Relaxed structures: CsVCl6

Films of CsVCl6 with (110) faces were cut to different thicknesses. Each has the bulk's composition, and bare surfaces. Indices refer to the conventional cell of the ordered crystal (F-43m). The in-plane lattice was held at the bulk's, and all atoms relaxed.

The (110) surface of CsVCl6 (F-43m), 7.1 Å film, relaxed in HSE06:
16
Lattice="7.3837 0 0 0 10.4421 0 0 0 19.7298" pbc="T T F"
Cl 1.606 2.844 6.31
Cl 5.777 2.844 6.31
Cl 0 0.412 7.595
V 0 2.61 7.804
Cl 0 4.864 8.158
Cs 3.692 5.042 8.473
Cl 1.578 2.439 9.472
Cl 5.805 2.439 9.472
Cl 2.113 7.66 10.258
Cl 5.27 7.66 10.258
Cs 0 10.263 11.257
Cl 3.692 10.085 11.571
V 3.692 7.832 11.926
Cl 3.692 5.634 12.134
Cl 2.085 8.065 13.42
Cl 5.298 8.065 13.42

The (110) surface of CsVCl6 (F-43m), 7.1 Å film, relaxed in PBEsol:
16
Lattice="7.103 0 0 0 10.0452 0 0 0 19.7298" pbc="T T F"
Cl 1.609 2.659 6.424
Cl 5.494 2.659 6.424
Cl 0 0.283 7.82
V 0 2.495 7.945
Cl 0 4.773 8.171
Cs 3.552 4.913 8.366
Cl 1.579 2.409 9.607
Cl 5.524 2.409 9.607
Cl 1.972 7.432 10.123
Cl 5.131 7.432 10.123
Cs 0 9.936 11.364
Cl 3.552 9.796 11.559
V 3.552 7.518 11.785
Cl 3.552 5.306 11.91
Cl 1.943 7.682 13.306
Cl 5.16 7.682 13.306

The (110) surface of CsVCl6 (F-43m), 7.1 Å film, relaxed in r2SCAN:
16
Lattice="7.2 0 0 0 10.1824 0 0 0 19.7298" pbc="T T F"
Cl 1.613 2.646 6.395
Cl 5.587 2.646 6.395
Cl 0 0.295 7.865
V 0 2.52 7.933
Cl 0 4.822 8.102
Cs 3.6 5.025 8.269
Cl 1.594 2.478 9.598
Cl 5.606 2.478 9.598
Cl 2.006 7.57 10.132
Cl 5.194 7.57 10.132
Cs 0 10.117 11.461
Cl 3.6 9.913 11.628
V 3.6 7.612 11.797
Cl 3.6 5.386 11.865
Cl 1.987 7.737 13.335
Cl 5.213 7.737 13.335

The (110) surface of CsVCl6 (F-43m), 10.6 Å film, relaxed in HSE06:
24
Lattice="7.3837 0 0 0 10.4421 0 0 0 23.271" pbc="T T F"
Cl 1.599 2.672 6.302
Cl 5.785 2.672 6.302
Cl 0 0.357 7.805
V 0 2.558 7.832
Cl 0 4.852 7.972
Cs 3.692 5.045 8.17
Cl 1.58 2.548 9.484
Cl 5.803 2.548 9.484
Cl 2.104 7.88 10.045
Cl 5.28 7.88 10.045
Cs 0 0.113 11.635
Cl 3.692 5.634 11.635
V 3.692 7.907 11.635
Cl 3.692 10.137 11.635
Cl 2.104 7.88 13.226
Cl 5.28 7.88 13.226
Cl 1.58 2.548 13.787
Cl 5.803 2.548 13.787
Cs 3.692 5.045 15.101
Cl 0 4.852 15.299
V 0 2.558 15.439
Cl 0 0.357 15.466
Cl 1.599 2.672 16.969
Cl 5.785 2.672 16.969

The (110) surface of CsVCl6 (F-43m), 10.6 Å film, relaxed in PBEsol:
24
Lattice="7.103 0 0 0 10.0452 0 0 0 23.271" pbc="T T F"
Cl 1.6 2.556 6.452
Cl 5.503 2.556 6.452
Cl 0 0.259 7.997
V 0 2.471 7.999
Cl 0 4.774 8.083
Cs 3.552 4.917 8.205
Cl 1.583 2.49 9.642
Cl 5.52 2.49 9.642
Cl 1.957 7.547 10.04
Cl 5.146 7.547 10.04
Cs 0 0.071 11.635
Cl 3.552 5.295 11.635
V 3.552 7.56 11.635
Cl 3.552 9.804 11.635
Cl 1.957 7.547 13.231
Cl 5.146 7.547 13.231
Cl 1.583 2.49 13.629
Cl 5.52 2.49 13.629
Cs 3.552 4.917 15.066
Cl 0 4.774 15.188
Cl 0 0.259 15.274
V 0 2.471 15.271
Cl 1.6 2.556 16.819
Cl 5.503 2.556 16.819

The (110) surface of CsVCl6 (F-43m), 10.6 Å film, relaxed in r2SCAN:
24
Lattice="7.2 0 0 0 10.1824 0 0 0 23.271" pbc="T T F"
Cl 1.606 2.567 6.407
Cl 5.594 2.567 6.407
Cl 0 0.275 7.982
V 0 2.501 7.966
Cl 0 4.82 8.027
Cs 3.6 5.01 8.126
Cl 1.595 2.535 9.612
Cl 5.605 2.535 9.612
Cl 1.996 7.653 10.032
Cl 5.204 7.653 10.032
Cs 0 0.069 11.635
Cl 3.6 5.39 11.635
V 3.6 7.664 11.635
Cl 3.6 9.921 11.635
Cl 1.996 7.653 13.239
Cl 5.204 7.653 13.239
Cl 1.595 2.535 13.659
Cl 5.605 2.535 13.659
Cs 3.6 5.01 15.145
Cl 0 4.82 15.244
Cl 0 0.275 15.289
V 0 2.501 15.305
Cl 1.606 2.567 16.864
Cl 5.594 2.567 16.864

The (110) surface of CsVCl6 (F-43m), 14.2 Å film, relaxed in HSE06:
32
Lattice="7.3837 0 0 0 10.4421 0 0 0 26.8122" pbc="T T F"
Cl 1.601 2.712 6.253
Cl 5.782 2.712 6.253
Cl 0 0.369 7.702
V 0 2.571 7.774
Cl 0 4.856 7.965
Cs 3.692 5.044 8.193
Cl 1.579 2.521 9.433
Cl 5.805 2.521 9.433
Cl 2.11 7.799 10.016
Cl 5.274 7.799 10.016
Cs 0 0.024 11.464
Cl 3.692 10.104 11.545
V 3.692 7.866 11.631
Cl 3.692 5.607 11.702
Cl 2.096 7.905 13.195
Cl 5.288 7.905 13.195
Cl 1.596 2.684 13.617
Cl 5.788 2.684 13.617
Cl 0 0.386 15.11
V 0 2.645 15.182
Cl 0 4.883 15.268
Cs 3.692 5.245 15.348
Cl 1.582 2.578 16.796
Cl 5.801 2.578 16.796
Cl 2.113 7.742 17.38
Cl 5.271 7.742 17.38
Cs 0 10.265 18.619
Cl 3.692 10.077 18.847
V 3.692 7.792 19.038
Cl 3.692 5.59 19.11
Cl 2.091 7.933 20.559
Cl 5.293 7.933 20.559

The (110) surface of CsVCl6 (F-43m), 14.2 Å film, relaxed in PBEsol:
32
Lattice="7.103 0 0 0 10.0452 0 0 0 26.8122" pbc="T T F"
Cl 1.603 2.619 6.408
Cl 5.5 2.619 6.408
Cl 0 0.271 7.874
V 0 2.482 7.943
Cl 0 4.774 8.118
Cs 3.552 4.921 8.283
Cl 1.584 2.441 9.594
Cl 5.519 2.441 9.594
Cl 1.967 7.499 10.097
Cl 5.136 7.499 10.097
Cs 0 0.013 11.52
V 3.552 7.543 11.721
Cl 3.552 9.792 11.661
Cl 3.552 5.283 11.76
Cl 1.947 7.571 13.285
Cl 5.156 7.571 13.285
Cl 1.604 2.549 13.527
Cl 5.499 2.549 13.527
Cl 0 0.26 15.052
V 0 2.52 15.091
Cl 0 4.77 15.151
Cs 3.552 5.036 15.292
Cl 1.584 2.477 16.716
Cl 5.519 2.477 16.716
Cl 1.967 7.464 17.219
Cl 5.136 7.464 17.219
Cs 0 9.943 18.529
Cl 3.552 9.797 18.695
Cl 3.552 5.293 18.938
V 3.552 7.504 18.869
Cl 1.949 7.642 20.405
Cl 5.154 7.642 20.405

The (110) surface of CsVCl6 (F-43m), 14.2 Å film, relaxed in r2SCAN:
32
Lattice="7.2 0 0 0 10.1824 0 0 0 26.8122" pbc="T T F"
Cl 1.608 2.593 6.358
Cl 5.592 2.593 6.358
Cl 0 0.282 7.901
V 0 2.508 7.911
Cl 0 4.821 8.006
Cs 3.6 5.015 8.131
Cl 1.595 2.519 9.565
Cl 5.605 2.519 9.565
Cl 2.001 7.616 10.024
Cl 5.199 7.616 10.024
Cs 0 0.025 11.538
V 3.6 7.645 11.648
Cl 3.6 9.909 11.603
Cl 3.6 5.375 11.674
Cl 1.991 7.666 13.231
Cl 5.209 7.666 13.231
Cl 1.609 2.575 13.581
Cl 5.591 2.575 13.581
Cl 0 0.284 15.138
V 0 2.554 15.164
Cl 0 4.818 15.209
Cs 3.6 5.117 15.274
Cl 1.599 2.525 16.788
Cl 5.601 2.525 16.788
Cl 2.005 7.61 17.248
Cl 5.195 7.61 17.248
Cs 0 10.106 18.682
Cl 3.6 9.913 18.807
Cl 3.6 5.373 18.911
V 3.6 7.599 18.901
Cl 1.992 7.684 20.454
Cl 5.208 7.684 20.454

The (110) surface of CsVCl6 (F-43m), 17.7 Å film, relaxed in HSE06:
40
Lattice="7.3837 0 0 0 10.4421 0 0 0 30.3533" pbc="T T F"
Cl 1.598 2.7 6.211
Cl 5.785 2.7 6.211
Cl 0 0.359 7.672
V 0 2.561 7.739
Cl 0 4.847 7.924
Cs 3.692 5.032 8.112
Cl 1.581 2.517 9.392
Cl 5.802 2.517 9.392
Cl 2.108 7.818 9.937
Cl 5.275 7.818 9.937
Cs 0 0.039 11.456
V 3.692 7.875 11.543
Cl 3.692 10.11 11.486
Cl 3.692 5.611 11.599
Cl 2.097 7.895 13.117
Cl 5.286 7.895 13.117
Cl 1.59 2.619 13.586
Cl 5.794 2.619 13.586
Cl 0 0.37 15.177
V 0 2.617 15.177
Cl 0 4.869 15.177
Cs 3.692 5.206 15.177
Cl 1.59 2.619 16.767
Cl 5.794 2.619 16.767
Cl 2.097 7.895 17.237
Cl 5.286 7.895 17.237
Cl 3.692 5.611 18.754
V 3.692 7.875 18.81
Cs 0 0.039 18.897
Cl 3.692 10.11 18.868
Cl 2.108 7.818 20.417
Cl 5.275 7.818 20.417
Cl 1.581 2.517 20.962
Cl 5.802 2.517 20.962
Cs 3.692 5.032 22.241
Cl 0 4.847 22.429
V 0 2.561 22.614
Cl 0 0.359 22.681
Cl 1.598 2.7 24.142
Cl 5.785 2.7 24.142

The (110) surface of CsVCl6 (F-43m), 17.7 Å film, relaxed in PBEsol:
40
Lattice="7.103 0 0 0 10.0452 0 0 0 30.3533" pbc="T T F"
Cl 1.602 2.602 6.36
Cl 5.501 2.602 6.36
Cl 0 0.248 7.826
V 0 2.456 7.895
Cl 0 4.753 8.078
Cs 3.552 4.91 8.246
Cl 1.585 2.415 9.546
Cl 5.518 2.415 9.546
Cl 1.967 7.546 10.062
Cl 5.136 7.546 10.062
Cs 0 0.046 11.556
Cl 3.552 5.305 11.692
V 3.552 7.568 11.68
Cl 3.552 9.816 11.665
Cl 1.948 7.569 13.253
Cl 5.155 7.569 13.253
Cl 1.594 2.508 13.582
Cl 5.509 2.508 13.582
Cl 0 0.252 15.177
V 0 2.503 15.177
Cl 0 4.762 15.177
Cs 3.552 5 15.177
Cl 1.594 2.508 16.771
Cl 5.509 2.508 16.771
Cl 1.948 7.569 17.101
Cl 5.155 7.569 17.101
Cl 3.552 5.305 18.661
V 3.552 7.568 18.673
Cl 3.552 9.816 18.689
Cs 0 0.046 18.797
Cl 1.967 7.546 20.291
Cl 5.136 7.546 20.291
Cl 1.585 2.415 20.807
Cl 5.518 2.415 20.807
Cs 3.552 4.91 22.108
Cl 0 4.753 22.275
Cl 0 0.248 22.527
V 0 2.456 22.458
Cl 1.602 2.602 23.994
Cl 5.501 2.602 23.994

The (110) surface of CsVCl6 (F-43m), 17.7 Å film, relaxed in r2SCAN:
40
Lattice="7.2 0 0 0 10.1824 0 0 0 30.3533" pbc="T T F"
Cl 1.607 2.578 6.339
Cl 5.593 2.578 6.339
Cl 0 0.277 7.899
V 0 2.503 7.895
Cl 0 4.819 7.971
Cs 3.6 5.012 8.084
Cl 1.595 2.526 9.545
Cl 5.605 2.526 9.545
Cl 2 7.632 9.979
Cl 5.2 7.632 9.979
Cs 0 0.035 11.533
Cl 3.6 5.382 11.612
V 3.6 7.653 11.596
Cl 3.6 9.915 11.569
Cl 1.992 7.662 13.186
Cl 5.208 7.662 13.186
Cl 1.604 2.54 13.574
Cl 5.596 2.54 13.574
Cl 0 0.272 15.177
V 0 2.537 15.177
Cl 0 4.808 15.177
Cs 3.6 5.084 15.177
Cl 1.604 2.54 16.78
Cl 5.596 2.54 16.78
Cl 1.992 7.662 17.167
Cl 5.208 7.662 17.167
Cl 3.6 5.382 18.741
Cs 0 0.035 18.82
V 3.6 7.653 18.757
Cl 3.6 9.915 18.785
Cl 2 7.632 20.375
Cl 5.2 7.632 20.375
Cl 1.595 2.526 20.808
Cl 5.605 2.526 20.808
Cs 3.6 5.012 22.27
Cl 0 4.819 22.382
Cl 0 0.277 22.455
V 0 2.503 22.459
Cl 1.607 2.578 24.015
Cl 5.593 2.578 24.015
